Relaxed structures from a DFT study of the aqueous cleavage of the Si-H bond of Si(GeH3)3-H (a cluster model of SiGe) by HF2⁻; 3 further explicit waters

They can include metastable forms and fragments. Learned potentials proposed many of the starting structures.

The reactants' complex (2 F, 3 Ge, 17 H, 3 O and 1 Si atoms, charge -1, singlet), relaxed in B3LYP-D4 in a continuum of water:
26
pbc="F F F"
Ge -1.144 1.442 2.795
Si 0.874 0.282 2.252
Ge 0.36 -1.723 1.054
Ge 2.312 1.744 1.019
H 1.57 -0.095 3.515
F -2.465 -2.285 -2.52
F -2.98 -0.192 -1.764
O -0.872 1.365 -1.425
O 0.206 -2.516 -3.05
O 1.323 -0.087 -2.187
H -1.854 1.891 1.5
H -0.858 2.702 3.64
H -2.12 0.544 3.585
H -0.742 -1.475 0.01
H -0.144 -2.804 2.036
H 1.605 -2.278 0.331
H 3.409 0.953 0.273
H 1.514 2.553 -0.021
H 3.004 2.743 1.971
H -2.721 -1.262 -2.147
H -1.671 0.789 -1.526
H -0.88 1.646 -0.498
H -0.751 -2.434 -2.852
H 0.599 -1.671 -2.736
H 0.559 0.442 -1.846
H 1.868 -0.273 -1.408

The products' complex (2 F, 3 Ge, 17 H, 3 O and 1 Si atoms, charge -1, singlet), relaxed in B3LYP-D4 in a continuum of water:
26
pbc="F F F"
Ge -2.818 -0.603 1.041
Si -0.888 -1.017 -0.317
Ge -0.195 0.664 -1.877
Ge 0.625 -2.761 0.312
H 1.071 -2.526 -3.381
F -1.746 -1.966 -1.504
F 0.086 0.046 1.021
O 2.649 0.803 0.675
O 1.758 3.491 0.846
O -0.686 2.486 1.84
H -2.539 -0.867 2.54
H -4.036 -1.473 0.645
H -3.276 0.873 0.939
H 1.341 0.686 -2.06
H -0.593 2.082 -1.403
H -0.807 0.469 -3.287
H 2.095 -2.371 0.024
H 0.365 -4.102 -0.417
H 0.546 -3.052 1.831
H 2.837 0.609 -0.256
H 1.395 -2.093 -2.845
H 1.734 0.464 0.809
H 2.173 2.607 0.746
H 0.861 3.272 1.181
H -1.491 2.707 1.347
H -0.46 1.573 1.547

An intermediate (2 F, 3 Ge, 17 H, 3 O and 1 Si atoms, charge -1, singlet), relaxed in B3LYP-D4 in a continuum of water:
26
pbc="F F F"
Ge 3.693 -0.612 -0.042
Si 1.384 -0.914 -1.095
Ge 0.767 -2.44 0.644
Ge 0.91 1.409 -0.763
H 2.053 -1.392 -2.337
F -0.242 -1.18 -1.973
F -3.472 1.365 -1.348
O -2.46 -0.675 -0.665
O -1.666 0.187 1.768
O -2.615 2.643 0.94
H 4.65 0.354 -0.826
H 3.801 -0.056 1.42
H 4.561 -1.917 0.046
H -0.657 -3.042 0.544
H 1.751 -3.635 0.719
H 0.857 -1.728 2.017
H -0.439 1.913 -1.333
H 0.908 1.728 0.752
H 2.015 2.3 -1.384
H -3.015 0.444 -1.08
H -2.131 -0.466 0.253
H -1.643 -0.874 -1.194
H -0.697 0.214 1.805
H -2.994 2.305 0.099
H -1.944 1.116 1.579
H -3.376 2.954 1.452
